Relaxed crystal structures

ScMgNi (Cmcm), relaxed in r2SCAN:
{"group": "Cmcm", "cell": {"a": 3.365, "b": 17.516, "c": 3.775}, "sites": [["Sc", "4c", 0, 0.0829, 0.25], ["Mg", "4c", 0, 0.3012, 0.25], ["Ni", "4c", 0, 0.4559, 0.25]]}

YMgSi (Pnma), relaxed in r2SCAN:
{"group": "Pnma", "cell": {"a": 7.174, "b": 4.211, "c": 8.566}, "sites": [["Y", "4c", 0.0291, 0.25, 0.6731], ["Mg", "4c", 0.1428, 0.25, 0.0598], ["Si", "4c", 0.2634, 0.25, 0.3751]]}

YMgSi (I4/mmm), relaxed in r2SCAN:
{"group": "I4/mmm", "cell": {"a": 4.155, "c": 15.164}, "sites": [["Y", "4e", 0, 0, 0.3295], ["Mg", "4c", 0, 0.5, 0], ["Si", "4e", 0, 0, 0.1334]]}
